Relaxed point defects in LiGeSbTe3 (P1)

Each is one defect in a periodic cell, named by the atoms that it adds and removes. Nearby atoms may have rearranged, and its site needn't be the most stable one. Unless it was free, the lattice is the bulk crystal's, which may come from another functional.

One Te vacancy (Ge8Li8Sb8Te23, charge +2), relaxed in r2SCAN+rVV10:
47
Lattice="9.8544 -0.5045 -5.5649 -1.2634 2.8704 -10.959 7.5916 9.111 5.2479" pbc="T T T"
Te 7.329 2.46 -13.858
Sb 10.177 4.192 -12.844
Li 6.315 3.122 -11.06
Li 7.384 7.351 -10.714
Te 9.92 8.536 -10.224
Te 8.665 4.451 -10.069
Te 1.268 4.328 -10.025
Ge 12.595 10.365 -9.504
Ge 11.223 6.216 -9.399
Ge 2.599 1.979 -9.315
Ge 9.909 2.105 -9.26
Ge 3.818 6.171 -9.282
Te 13.6 7.483 -8.415
Te 4.885 3.213 -8.291
Te 6.114 7.407 -8.181
Sb 8.915 9.214 -7.58
Sb 6.309 0.848 -7.49
Sb 7.59 5.043 -7.415
Te 11.279 10.482 -6.583
Te 1.157 2.112 -6.377
Te 8.682 2.099 -6.374
Te 2.568 6.141 -6.368
Te 10.001 6.272 -6.429
Li 11.372 3.829 -5.874
Li 12.572 8.063 -5.676
Li 3.874 3.725 -5.555
Li 5.131 7.949 -5.51
Te 15.003 9.304 -4.823
Te 13.628 5.128 -4.718
Te 7.612 9.121 -4.699
Te 6.238 4.951 -4.605
Te 5.102 0.874 -4.529
Ge 7.268 2.513 -3.907
Ge 8.892 6.867 -3.876
Te 2.491 3.792 -2.862
Te 11.176 8.259 -2.858
Sb 6.38 9.707 -2.169
Sb 12.542 5.821 -2.117
Sb 5.167 5.61 -1.981
Sb 3.899 1.459 -1.888
Te 14.889 6.973 -1.117
Te 7.566 6.83 -0.967
Te 6.277 2.708 -0.868
Li 10.177 8.451 -0.119
Li 0.157 0.212 0.01
Ge 6.405 7.479 1.553
Te 8.771 8.752 2.517

One Te vacancy (Ge8Li8Sb8Te23, charge -2), relaxed in r2SCAN+rVV10:
47
Lattice="9.8544 -0.5045 -5.5649 -1.2634 2.8704 -10.959 7.5916 9.111 5.2479" pbc="T T T"
Te 7.332 2.527 -13.708
Sb 11.267 5.56 -12.503
Li 6.207 3.086 -11.036
Te 8.672 4.432 -10.159
Te 9.839 8.586 -10.236
Te 1.218 4.358 -10.067
Ge 10.995 6.169 -9.74
Ge 9.959 2.04 -9.401
Ge 12.656 10.383 -9.43
Ge 3.624 6.098 -9.292
Ge 2.51 1.886 -9.225
Te 13.601 7.417 -8.596
Te 4.821 3.193 -8.192
Te 6.094 7.34 -8.243
Sb 8.851 9.161 -7.604
Sb 7.557 4.982 -7.517
Sb 6.205 0.764 -7.341
Te 11.254 10.451 -6.601
Te 9.966 6.249 -6.484
Te 1.173 2.045 -6.376
Te 8.674 1.991 -6.371
Li 12.52 8.021 -5.718
Li 11.218 3.752 -5.57
Li 5.193 7.983 -5.572
Li 3.973 3.373 -5.362
Te 13.646 5.128 -4.772
Te 14.927 9.276 -4.788
Te 7.564 9.237 -4.713
Te 6.274 4.927 -4.648
Te 5.051 0.798 -4.506
Ge 7.461 2.495 -3.894
Ge 8.933 6.954 -3.914
Te 11.14 8.317 -3.015
Te 2.419 3.781 -2.839
Te 10.091 3.779 -2.709
Sb 12.625 5.57 -2.072
Sb 6.411 9.722 -2.068
Sb 5.155 5.615 -2.05
Sb 3.683 1.369 -1.71
Te 15.039 6.985 -1.1
Te 7.524 6.844 -0.996
Te 6.163 2.624 -0.806
Li 10.103 8.83 -0.307
Li 8.738 4.377 -0.15
Li 0.105 0.106 0.048
Ge 6.352 7.46 1.569
Te 8.757 8.7 2.473

One Te vacancy (Ge8Li8Sb8Te23, charge +1, atomic moments summing to 0.5 μB), relaxed in r2SCAN+rVV10:
47
Lattice="9.8544 -0.5045 -5.5649 -1.2634 2.8704 -10.959 7.5916 9.111 5.2479" pbc="T T T"
Te 7.383 2.482 -13.82
Sb 9.884 4.978 -13.105
Li 6.311 3.114 -11.066
Li 7.458 7.299 -10.745
Te 8.727 4.355 -10.199
Te 9.933 8.572 -10.201
Te 1.221 4.327 -9.919
Ge 10.005 2.008 -9.41
Ge 11.28 6.246 -9.399
Ge 12.617 10.416 -9.448
Ge 3.856 6.146 -9.28
Ge 2.535 1.978 -9.2
Te 13.612 7.461 -8.44
Te 4.883 3.181 -8.285
Te 6.162 7.372 -8.208
Sb 6.307 0.816 -7.483
Sb 7.637 4.989 -7.507
Sb 8.926 9.212 -7.547
Te 11.268 10.47 -6.512
Te 8.65 2.074 -6.358
Te 2.502 6.162 -6.39
Te 10.004 6.18 -6.414
Te 1.268 1.992 -6.333
Li 11.35 3.745 -5.795
Li 12.559 8.024 -5.702
Li 3.799 3.744 -5.586
Li 10 -0.286 -5.514
Li 5.124 7.967 -5.54
Te 14.984 9.238 -4.818
Te 6.199 4.979 -4.682
Te 13.634 5.082 -4.714
Te 7.635 9.082 -4.675
Te 5.1 0.91 -4.493
Ge 7.306 2.557 -3.932
Ge 8.903 6.819 -3.863
Te 11.191 8.172 -2.871
Te 2.473 3.784 -2.83
Sb 12.527 5.732 -2.096
Sb 6.556 9.785 -2.077
Sb 5.169 5.587 -2.021
Sb 3.885 1.47 -1.851
Te 14.867 6.966 -1.093
Te 7.556 6.761 -0.965
Te 6.282 2.699 -0.848
Li 10.043 8.661 -0.195
Ge 6.418 7.434 1.577
Te 8.757 8.715 2.589

One Sb vacancy (Ge8Li8Sb7Te24, charge -3), relaxed in r2SCAN+rVV10:
47
Lattice="9.8544 -0.5045 -5.5649 -1.2634 2.8704 -10.959 7.5916 9.111 5.2479" pbc="T T T"
Te 7.301 2.629 -13.681
Li 6.3 3.146 -10.963
Li -1.055 2.947 -10.821
Te 8.779 4.36 -10.236
Te 9.952 8.579 -10.212
Te 1.277 4.38 -9.917
Ge 11.344 6.257 -9.542
Ge 9.979 2.017 -9.362
Ge 12.581 10.506 -9.393
Ge 3.836 6.127 -9.286
Ge 2.455 2.006 -9.233
Te 6.272 7.385 -8.437
Te 13.581 7.535 -8.316
Te 4.859 3.165 -8.243
Sb 7.657 4.988 -7.64
Sb 8.885 9.165 -7.522
Sb 6.231 0.748 -7.286
Te 11.281 10.456 -6.553
Te 9.964 6.259 -6.457
Te 1.244 1.988 -6.357
Te 8.681 2.004 -6.39
Te 2.646 6.288 -6.395
Li 4.999 7.791 -5.693
Li 12.535 8.026 -5.618
Li 3.79 3.8 -5.532
Li 11.259 3.84 -5.519
Te 7.444 9.259 -4.764
Te 14.948 9.289 -4.751
Te 6.26 5.02 -4.675
Te 13.705 5.111 -4.708
Te 4.904 0.798 -4.51
Ge 7.626 2.742 -3.861
Ge 8.9 6.559 -3.815
Te 11.18 8.041 -2.965
Te 9.889 3.986 -2.941
Te 2.403 3.78 -2.709
Sb 6.44 9.836 -2.108
Sb 12.625 5.644 -2.04
Sb 5.166 5.654 -2.032
Sb 3.728 1.395 -1.69
Te 14.983 7.018 -1.084
Te 7.523 6.902 -1
Te 6.229 2.642 -0.859
Li 8.857 4.443 -0.257
Li 10.146 8.737 -0.265
Ge 6.383 7.483 1.612
Te 8.764 8.704 2.521

One Sb vacancy (Ge8Li8Sb7Te24, charge -2, atomic moments summing to 0.6 μB), relaxed in r2SCAN+rVV10:
47
Lattice="9.8544 -0.5045 -5.5649 -1.2634 2.8704 -10.959 7.5916 9.111 5.2479" pbc="T T T"
Te 7.3 2.627 -13.675
Li 6.3 3.145 -10.955
Li -1.047 2.941 -10.816
Te 8.783 4.366 -10.247
Te 9.967 8.556 -10.215
Te 1.267 4.391 -9.917
Ge 11.349 6.258 -9.519
Ge 9.99 2.044 -9.37
Ge 12.59 10.51 -9.386
Ge 3.822 6.135 -9.283
Ge 2.453 2.037 -9.247
Te 6.268 7.383 -8.441
Te 13.59 7.537 -8.319
Te 4.865 3.158 -8.24
Sb 7.648 4.994 -7.658
Sb 8.891 9.17 -7.518
Sb 6.206 0.726 -7.294
Te 11.282 10.451 -6.56
Te 9.96 6.261 -6.459
Te 1.25 1.987 -6.366
Te 8.656 1.984 -6.389
Te 2.637 6.282 -6.384
Li 4.996 7.792 -5.696
Li 12.536 8.026 -5.621
Li 3.792 3.792 -5.537
Li 11.254 3.84 -5.527
Te 6.268 5.01 -4.677
Te 13.7 5.106 -4.72
Te 7.461 9.261 -4.746
Te 14.947 9.286 -4.74
Te 4.907 0.796 -4.499
Ge 7.629 2.758 -3.874
Ge 8.897 6.564 -3.823
Te 11.183 8.024 -2.965
Te 9.877 3.969 -2.942
Te 2.41 3.785 -2.715
Sb 6.443 9.846 -2.089
Sb 12.64 5.646 -2.041
Sb 5.174 5.67 -2.035
Sb 3.717 1.399 -1.693
Te 14.977 7.016 -1.086
Te 7.526 6.911 -0.989
Te 6.224 2.648 -0.848
Li 8.849 4.444 -0.254
Li 10.142 8.735 -0.268
Ge 6.391 7.479 1.614
Te 8.77 8.692 2.523

One Ge vacancy (Ge7Li8Sb8Te24, charge -2), loosely relaxed in r2SCAN+rVV10:
47
Lattice="9.8544 -0.5045 -5.5649 -1.2634 2.8704 -10.959 7.5916 9.111 5.2479" pbc="T T T"
Te 7.311 2.578 -13.779
Sb 10.015 4.369 -12.96
Li 6.137 3.115 -11.04
Te 9.975 8.582 -10.199
Te 8.623 4.336 -10.111
Te 1.272 4.266 -10.025
Ge 12.546 10.428 -9.466
Ge 11.276 6.231 -9.431
Ge 2.568 1.925 -9.277
Ge 9.914 2.021 -9.246
Te 13.601 7.521 -8.483
Te 6.279 7.424 -8.344
Te 4.857 3.235 -8.206
Sb 8.756 9.075 -7.593
Sb 7.625 5.063 -7.471
Sb 6.286 0.876 -7.368
Te 11.337 10.468 -6.526
Te 8.693 2.068 -6.409
Te 2.525 6.149 -6.385
Te 9.979 6.267 -6.422
Te 1.225 1.941 -6.266
Li 11.36 3.86 -5.55
Li 5.19 7.92 -5.64
Li 12.659 7.857 -5.636
Li 3.795 3.757 -5.494
Te 14.993 9.313 -4.794
Te 13.72 5.172 -4.719
Te 7.579 9.192 -4.687
Te 4.94 0.795 -4.562
Te 6.198 4.982 -4.615
Ge 8.842 6.869 -3.874
Ge 7.458 2.635 -3.694
Te 11.139 8.119 -2.871
Te 9.86 3.879 -2.838
Te 2.444 3.774 -2.738
Sb 12.634 5.748 -2.18
Sb 5.136 5.649 -1.982
Sb 6.443 9.833 -2.048
Sb 3.961 1.435 -1.853
Te 14.99 6.972 -1.059
Te 6.306 2.743 -1.02
Te 7.53 6.892 -0.982
Li 8.822 4.46 -0.096
Li 10.117 8.631 -0.147
Li 0.158 0.173 0.007
Ge 6.365 7.443 1.582
Te 8.753 8.672 2.538

One Ge vacancy (Ge7Li8Sb8Te24, charge -3, atomic moments summing to 0.5 μB), loosely relaxed in r2SCAN+rVV10:
47
Lattice="9.8544 -0.5045 -5.5649 -1.2634 2.8704 -10.959 7.5916 9.111 5.2479" pbc="T T T"
Te 7.342 2.565 -13.819
Sb 9.951 4.35 -12.878
Li 6.164 3.115 -11.053
Te 9.996 8.585 -10.222
Te 8.639 4.357 -10.128
Te 1.312 4.311 -10.01
Ge 11.287 6.223 -9.431
Ge 12.515 10.428 -9.41
Ge 9.892 2.028 -9.265
Ge 2.539 1.957 -9.248
Te 13.617 7.517 -8.498
Te 6.27 7.428 -8.341
Te 4.867 3.204 -8.214
Sb 8.757 9.077 -7.599
Sb 7.573 5.057 -7.396
Sb 6.288 0.85 -7.336
Te 11.355 10.488 -6.584
Te 8.746 2.063 -6.488
Te 1.279 1.939 -6.367
Te 2.52 6.119 -6.375
Te 9.96 6.249 -6.386
Li 12.657 7.877 -5.653
Li 5.178 7.921 -5.638
Li 3.823 3.752 -5.478
Li 11.361 3.852 -5.542
Te 13.696 5.295 -4.777
Te 15.002 9.338 -4.8
Te 7.585 9.186 -4.709
Te 4.944 0.793 -4.565
Te 6.235 5.002 -4.633
Ge 8.831 6.859 -3.851
Ge 7.449 2.63 -3.711
Te 11.15 8.115 -2.858
Te 2.445 3.765 -2.759
Te 9.846 3.87 -2.824
Sb 12.628 5.744 -2.144
Sb 6.459 9.811 -2.047
Sb 5.1 5.619 -1.938
Sb 3.914 1.392 -1.795
Te 14.986 6.974 -1.064
Te 6.32 2.73 -1.049
Te 7.507 6.889 -0.96
Li 10.116 8.626 -0.158
Li 8.811 4.462 -0.09
Li 0.207 0.194 0.004
Ge 6.309 7.439 1.601
Te 8.767 8.67 2.53

One interstitial Te atom (Ge8Li8Sb8Te25, charge -2), relaxed in r2SCAN+rVV10:
49
Lattice="9.8544 -0.5045 -5.5649 -1.2634 2.8704 -10.959 7.5916 9.111 5.2479" pbc="T T T"
Te 7.508 2.529 -14.361
Sb 9.856 4.298 -12.932
Te 5.299 4.393 -12.322
Li 8.346 6.878 -11.355
Li 6.361 2.8 -10.404
Te 9.949 8.686 -10.212
Te 1.309 4.376 -10.063
Te 8.618 4.395 -10.139
Ge 12.54 10.57 -9.496
Ge 9.994 2.118 -9.324
Ge 11.198 6.356 -9.33
Ge 2.444 2.01 -9.229
Ge 3.845 6.437 -9.015
Te 13.5 7.588 -8.372
Te 4.767 3.286 -8.198
Te 5.924 7.643 -7.694
Sb 8.812 9.149 -7.548
Sb 7.432 5.137 -7.387
Sb 6.203 0.889 -7.342
Te 8.728 2.139 -6.657
Te 11.213 10.444 -6.626
Te 1.34 2.002 -6.417
Te 9.909 6.304 -6.446
Te 2.387 6.165 -6.316
Li 12.531 8.053 -5.654
Li 11.262 3.835 -5.646
Li 3.845 3.877 -5.407
Li 5.039 8.216 -5.19
Te 14.92 9.333 -4.837
Te 4.866 0.898 -4.682
Te 13.611 5.257 -4.733
Te 7.627 9.237 -4.656
Te 6.323 4.997 -4.565
Ge 7.578 2.451 -3.995
Ge 8.776 6.888 -3.871
Te 9.855 3.814 -3.08
Te 11.174 8.156 -2.988
Te 2.457 3.791 -2.753
Sb 12.534 5.798 -2.086
Sb 6.473 9.854 -1.99
Sb 3.669 1.237 -1.871
Sb 5.209 5.73 -1.921
Te 14.896 7.098 -1.122
Te 7.528 7.191 -1.033
Li 10.157 8.647 -0.283
Li 0.284 0.291 -0.244
Te 6.935 3.937 -0.155
Ge 6.284 7.512 1.624
Te 8.736 8.687 2.427

One interstitial Te atom (Ge8Li8Sb8Te25, charge -1, atomic moments summing to 0.5 μB), relaxed in r2SCAN+rVV10:
49
Lattice="9.8544 -0.5045 -5.5649 -1.2634 2.8704 -10.959 7.5916 9.111 5.2479" pbc="T T T"
Te 7.509 2.533 -14.348
Sb 9.907 4.331 -12.942
Te 5.286 4.393 -12.309
Li 8.307 6.913 -11.323
Li 6.364 2.794 -10.406
Te 9.945 8.69 -10.19
Te 1.321 4.363 -10.091
Te 8.623 4.385 -10.14
Ge 12.555 10.558 -9.515
Ge 10.005 2.118 -9.309
Ge 11.207 6.37 -9.328
Ge 2.455 2.016 -9.23
Ge 3.836 6.432 -9.015
Te 13.495 7.62 -8.372
Te 4.772 3.293 -8.192
Te 5.93 7.638 -7.703
Sb 8.8 9.161 -7.538
Sb 6.218 0.899 -7.368
Sb 7.45 5.146 -7.381
Te 8.707 2.142 -6.636
Te 11.191 10.437 -6.592
Te 9.93 6.294 -6.488
Te 1.32 2.01 -6.371
Te 2.407 6.176 -6.317
Li 11.242 3.818 -5.638
Li 12.534 8.052 -5.64
Li 3.832 3.86 -5.409
Li 5.042 8.206 -5.194
Te 14.926 9.322 -4.837
Te 4.88 0.879 -4.696
Te 13.573 5.229 -4.724
Te 7.623 9.238 -4.649
Te 6.296 4.957 -4.547
Ge 7.579 2.417 -3.968
Ge 8.798 6.893 -3.903
Te 9.844 3.813 -3.051
Te 11.157 8.153 -2.984
Te 2.464 3.793 -2.736
Sb 12.522 5.792 -2.089
Sb 6.48 9.872 -1.998
Sb 3.692 1.242 -1.911
Sb 5.22 5.771 -1.949
Te 14.888 7.08 -1.141
Te 7.551 7.196 -1.085
Li 10.156 8.653 -0.271
Li 0.275 0.29 -0.238
Te 6.902 3.945 -0.161
Ge 6.305 7.504 1.596
Te 8.724 8.688 2.43

One interstitial Sb atom (Ge8Li8Sb9Te24, charge +5), relaxed in r2SCAN+rVV10:
49
Lattice="9.8544 -0.5045 -5.5649 -1.2634 2.8704 -10.959 7.5916 9.111 5.2479" pbc="T T T"
Te 7.457 2.333 -13.954
Sb 9.948 4.379 -12.891
Li 7.639 7.233 -11.092
Li 6.147 3.031 -10.656
Te 8.612 4.346 -10.186
Te 10.021 8.588 -10.139
Te 1.385 4.378 -10.021
Ge 12.483 10.154 -9.621
Ge 9.935 2.068 -9.461
Ge 2.638 1.989 -9.288
Ge 11.233 6.251 -9.311
Ge 3.612 6.262 -9.018
Te 13.598 7.408 -8.443
Te 6.19 7.521 -8.231
Te 4.858 3.195 -8.132
Sb 7.589 5.169 -7.524
Sb 8.899 9.242 -7.476
Sb 6.286 0.833 -7.431
Te 11.343 10.523 -6.594
Te 8.766 2.084 -6.494
Te 9.997 6.296 -6.494
Te 1.296 1.97 -6.358
Te 2.46 6.132 -6.318
Li 12.551 8.086 -5.809
Li 11.25 3.858 -5.661
Li 3.8 3.682 -5.476
Li 5.155 7.978 -5.5
Te 14.95 9.325 -4.85
Te 4.807 0.562 -4.745
Te 6.211 5.048 -4.728
Te 13.673 5.24 -4.689
Te 7.583 9.229 -4.685
Ge 7.885 3.095 -4.229
Ge 8.902 6.968 -3.931
Te 9.928 4.018 -2.872
Te 2.373 3.816 -2.828
Te 11.126 8.195 -2.783
Sb 6.636 1.319 -2.69
Sb 5.115 5.49 -2.041
Sb 12.587 5.823 -2.023
Sb 3.351 1.336 -1.92
Sb 6.627 9.571 -1.949
Te 15.028 6.918 -1.139
Te 7.487 6.865 -1.046
Te 6.413 3.002 -0.399
Li 9.814 8.481 -0.138
Li 0.173 0.245 0.027
Ge 6.089 7.391 1.449
Te 8.713 8.765 2.614

One interstitial Sb atom (Ge8Li8Sb9Te24, charge +3), relaxed in r2SCAN+rVV10:
49
Lattice="9.8544 -0.5045 -5.5649 -1.2634 2.8704 -10.959 7.5916 9.111 5.2479" pbc="T T T"
Te 7.328 2.565 -13.709
Sb 9.936 4.313 -12.955
Li 6.293 3.123 -10.965
Te 9.968 8.508 -10.155
Te 1.279 4.246 -9.956
Te 8.689 4.34 -10.029
Ge 11.177 6.146 -9.357
Ge 9.971 1.986 -9.26
Ge 3.78 6.07 -9.268
Ge 12.531 10.404 -9.245
Ge 2.54 1.949 -9.095
Te 6.19 7.243 -8.345
Te 13.51 7.413 -8.215
Te 4.821 3.152 -8.083
Sb 9.057 9.203 -7.556
Sb 7.661 4.912 -7.391
Sb 6.257 0.808 -7.324
Li 6.18 9.677 -7.174
Te 10.018 6.209 -6.432
Te 11.324 10.443 -6.411
Te 1.202 1.896 -6.267
Te 8.634 2.023 -6.343
Te 2.484 6.059 -6.316
Li 11.281 3.782 -5.553
Li 9.992 -0.249 -5.413
Li 3.757 3.645 -5.371
Sb 4.959 7.694 -5.352
Li 12.451 8.018 -5.405
Te 14.896 9.279 -4.751
Te 13.711 5.095 -4.654
Te 6.209 4.874 -4.559
Te 7.558 9.091 -4.612
Te 4.977 0.726 -4.469
Ge 8.855 6.701 -3.906
Ge 7.521 2.51 -3.79
Te 9.853 3.836 -2.847
Te 11.087 7.988 -2.848
Te 2.422 3.725 -2.685
Sb 12.476 5.602 -2.068
Sb 6.405 9.781 -1.957
Sb 3.854 1.373 -1.852
Sb 5.168 5.487 -1.931
Te 7.518 6.829 -0.964
Te 14.822 6.899 -0.898
Te 6.235 2.663 -0.829
Li 8.851 4.364 -0.167
Li 10.122 8.573 -0.151
Ge 6.283 7.43 1.425
Te 8.829 8.708 2.547

One interstitial Ge atom (Ge9Li8Sb8Te24, charge +4), loosely relaxed in r2SCAN+rVV10:
49
Lattice="9.8544 -0.5045 -5.5649 -1.2634 2.8704 -10.959 7.5916 9.111 5.2479" pbc="T T T"
Te 7.292 2.407 -13.825
Sb 9.99 4.401 -12.933
Li 7.466 7.102 -11.023
Li 6.192 3.022 -10.804
Te 8.63 4.383 -10.186
Te 9.956 8.584 -10.19
Te 1.244 4.288 -10
Ge 12.456 10.182 -9.505
Ge 9.956 2.071 -9.432
Ge 2.556 1.954 -9.259
Ge 11.201 6.256 -9.349
Ge 3.689 6.169 -9.028
Te 13.573 7.429 -8.438
Te 6.128 7.427 -8.324
Te 4.832 3.196 -8.191
Sb 7.573 5.118 -7.55
Sb 8.869 9.26 -7.504
Sb 6.245 0.839 -7.403
Te 11.257 10.468 -6.571
Te 8.814 2.079 -6.528
Te 9.972 6.304 -6.496
Te 1.29 1.964 -6.352
Te 2.508 6.136 -6.369
Li 11.348 3.912 -5.668
Li 12.526 8.057 -5.708
Li 5.154 8.002 -5.584
Li 9.954 -0.335 -5.476
Li 3.856 3.712 -5.497
Te 14.94 9.345 -4.793
Te 6.269 5.109 -4.7
Te 13.738 5.14 -4.651
Te 7.554 9.234 -4.693
Te 4.886 0.682 -4.481
Ge 7.963 3.173 -4.292
Ge 8.889 6.968 -3.947
Ge 6.881 1.487 -2.977
Te 2.426 3.831 -2.832
Te 9.919 4.068 -2.82
Te 11.168 8.202 -2.809
Sb 5.074 5.54 -2.003
Sb 12.594 5.832 -2.019
Sb 3.519 1.385 -1.861
Sb 6.65 9.526 -1.934
Te 14.991 6.976 -1.082
Te 7.502 6.922 -0.983
Te 6.131 2.643 -0.78
Li 9.901 8.469 -0.132
Ge 6.234 7.484 1.569
Te 8.704 8.77 2.619

One interstitial Ge atom (Ge9Li8Sb8Te24, charge +2), loosely relaxed in r2SCAN+rVV10:
49
Lattice="9.8544 -0.5045 -5.5649 -1.2634 2.8704 -10.959 7.5916 9.111 5.2479" pbc="T T T"
Te 7.306 2.562 -13.704
Sb 10.007 4.363 -12.915
Li 6.282 3.113 -10.972
Te 9.957 8.486 -10.169
Te 1.264 4.229 -9.952
Te 8.678 4.313 -10.043
Ge 11.211 6.145 -9.381
Ge 9.957 1.978 -9.254
Ge 3.783 6.07 -9.277
Ge 12.537 10.422 -9.259
Ge 2.538 1.931 -9.095
Te 6.18 7.225 -8.36
Te 13.53 7.422 -8.283
Te 4.834 3.126 -8.1
Sb 9.044 9.165 -7.547
Sb 7.645 4.924 -7.412
Sb 6.276 0.785 -7.303
Li 6.169 9.597 -7.135
Te 10.011 6.204 -6.434
Te 11.314 10.423 -6.42
Te 1.203 1.894 -6.268
Te 8.644 2.021 -6.321
Te 2.535 6.088 -6.334
Li 11.283 3.783 -5.534
Li 9.971 -0.269 -5.404
Li 3.778 3.648 -5.385
Li 12.485 8 -5.443
Ge 4.991 7.757 -5.29
Te 13.7 5.079 -4.661
Te 14.914 9.282 -4.743
Te 6.202 4.932 -4.599
Te 7.482 9.053 -4.617
Te 4.933 0.724 -4.492
Ge 8.858 6.71 -3.899
Ge 7.509 2.606 -3.78
Te 11.103 7.999 -2.867
Te 9.84 3.861 -2.813
Te 2.419 3.728 -2.687
Sb 12.526 5.622 -2.06
Sb 5.155 5.525 -1.959
Sb 6.388 9.803 -1.969
Sb 3.846 1.373 -1.85
Te 7.517 6.833 -0.969
Te 14.851 6.861 -0.867
Te 6.23 2.633 -0.842
Li 10.117 8.578 -0.162
Li 8.804 4.404 -0.115
Ge 6.318 7.442 1.437
Te 8.796 8.674 2.562

One interstitial Ge atom (Ge9Li8Sb8Te24, charge +3, atomic moments summing to 0.6 μB), loosely relaxed in r2SCAN+rVV10:
49
Lattice="9.8544 -0.5045 -5.5649 -1.2634 2.8704 -10.959 7.5916 9.111 5.2479" pbc="T T T"
Te 7.34 2.375 -13.812
Sb 9.987 4.384 -12.927
Li 7.463 7.107 -11.035
Li 6.193 3.011 -10.819
Te 8.606 4.388 -10.168
Te 9.96 8.58 -10.171
Te 1.23 4.31 -9.995
Ge 12.448 10.199 -9.482
Ge 9.952 2.071 -9.429
Ge 11.215 6.246 -9.348
Ge 2.545 1.97 -9.249
Ge 3.7 6.186 -9.055
Te 13.584 7.426 -8.434
Te 6.129 7.46 -8.351
Te 4.842 3.21 -8.198
Sb 7.548 5.136 -7.553
Sb 8.867 9.248 -7.503
Sb 6.265 0.86 -7.383
Te 8.838 2.094 -6.554
Te 11.265 10.479 -6.568
Te 9.971 6.303 -6.501
Te 1.3 1.963 -6.354
Te 2.509 6.134 -6.375
Li 11.342 3.912 -5.675
Li 12.517 8.059 -5.707
Li 5.165 8.017 -5.584
Li 9.953 -0.338 -5.483
Li 3.865 3.719 -5.495
Te 14.941 9.324 -4.787
Te 6.278 5.127 -4.692
Te 13.711 5.154 -4.654
Te 7.58 9.236 -4.696
Te 4.834 0.679 -4.511
Ge 7.951 3.155 -4.289
Ge 8.89 6.961 -3.927
Ge 6.866 1.457 -2.966
Te 2.424 3.828 -2.835
Te 9.926 4.057 -2.823
Te 11.174 8.2 -2.834
Sb 5.104 5.53 -2
Sb 12.586 5.825 -2.026
Sb 3.536 1.376 -1.865
Sb 6.622 9.571 -1.949
Te 14.982 6.993 -1.074
Te 7.503 6.891 -0.966
Te 6.105 2.626 -0.735
Li 9.902 8.459 -0.149
Ge 6.255 7.461 1.587
Te 8.696 8.754 2.605

Te in place of one Li atom (Ge8Li7Sb8Te25, charge +1), loosely relaxed in r2SCAN+rVV10:
48
Lattice="9.8544 -0.5045 -5.5649 -1.2634 2.8704 -10.959 7.5916 9.111 5.2479" pbc="T T T"
Te 7.333 2.522 -13.666
Sb 9.985 4.385 -12.855
Li 7.612 7.289 -11.008
Te -1.18 2.912 -10.771
Li 6.187 3.112 -10.79
Te 10.031 8.614 -10.156
Te 8.631 4.401 -10.138
Te 1.302 4.215 -9.985
Ge 12.502 10.427 -9.491
Ge 11.298 6.248 -9.401
Ge 9.943 2.055 -9.348
Ge 3.884 6.291 -9.289
Ge 2.563 1.813 -9.246
Te 6.103 7.535 -8.369
Te 13.615 7.458 -8.432
Te 4.779 3.205 -8.238
Sb 8.899 9.187 -7.504
Sb 6.301 0.896 -7.449
Sb 7.629 4.99 -7.424
Te 8.564 2.424 -6.541
Te 10.003 6.213 -6.472
Te 11.302 10.417 -6.545
Te 2.562 6.108 -6.402
Te 1.288 1.888 -6.26
Li 12.61 8.019 -5.693
Li 11.295 3.821 -5.611
Li 5.157 7.981 -5.599
Li 3.833 3.713 -5.48
Te 14.957 9.366 -4.841
Te 13.644 5.176 -4.733
Te 4.945 0.793 -4.601
Te 6.27 4.971 -4.602
Te 7.655 8.964 -4.626
Ge 8.89 6.693 -3.874
Ge 7.544 2.672 -3.786
Te 11.182 8.067 -2.958
Te 2.448 3.779 -2.769
Te 9.916 3.899 -2.836
Sb 12.551 5.724 -2.1
Sb 3.868 1.403 -1.97
Sb 5.17 5.609 -1.993
Sb 6.535 9.706 -1.996
Te 14.946 7.03 -1.066
Te 6.236 2.644 -0.939
Te 7.55 6.823 -0.926
Li 10.208 8.584 -0.314
Ge 6.361 7.375 1.602
Te 8.73 8.706 2.552

Te in place of one Li atom (Ge8Li7Sb8Te25, charge +3), relaxed in r2SCAN+rVV10:
48
Lattice="9.8544 -0.5045 -5.5649 -1.2634 2.8704 -10.959 7.5916 9.111 5.2479" pbc="T T T"
Te 8.691 2.487 -16.433
Te 7.253 2.583 -13.622
Sb 9.962 4.403 -12.866
Li 6.174 3.14 -10.773
Te 9.991 8.612 -10.184
Te 8.642 4.335 -10.097
Te 1.393 4.226 -9.935
Ge 12.497 10.432 -9.468
Ge 11.278 6.247 -9.413
Ge 10.008 2.022 -9.329
Ge 3.879 6.18 -9.294
Ge 2.592 1.794 -9.228
Te 13.588 7.452 -8.402
Te 4.807 3.111 -8.196
Te 6.115 7.407 -8.208
Sb 7.594 5.072 -7.475
Sb 8.976 9.192 -7.541
Sb 6.211 0.738 -7.436
Te 11.334 10.449 -6.558
Te 9.948 6.292 -6.482
Te 8.603 2.077 -6.391
Te 2.514 6.156 -6.402
Te 1.271 1.928 -6.294
Li 12.602 8.026 -5.712
Li 11.307 3.876 -5.62
Li 3.844 3.725 -5.478
Li 5.085 7.927 -5.486
Te 14.961 9.308 -4.803
Te 13.74 5.102 -4.711
Te 7.536 9.167 -4.688
Te 4.932 0.789 -4.561
Te 6.318 4.953 -4.612
Ge 8.845 6.808 -3.952
Ge 7.542 2.636 -3.713
Te 11.205 8.055 -3.031
Te 9.923 3.922 -2.898
Te 2.451 3.808 -2.756
Sb 12.579 5.675 -2.13
Sb 5.193 5.623 -2.015
Sb 6.496 9.784 -2.027
Sb 3.88 1.437 -1.945
Te 7.549 6.904 -0.964
Te 14.948 6.972 -1.044
Te 6.274 2.648 -0.889
Li 10.232 8.593 -0.391
Li 8.864 4.462 -0.141
Ge 6.35 7.477 1.548
Te 8.779 8.739 2.502
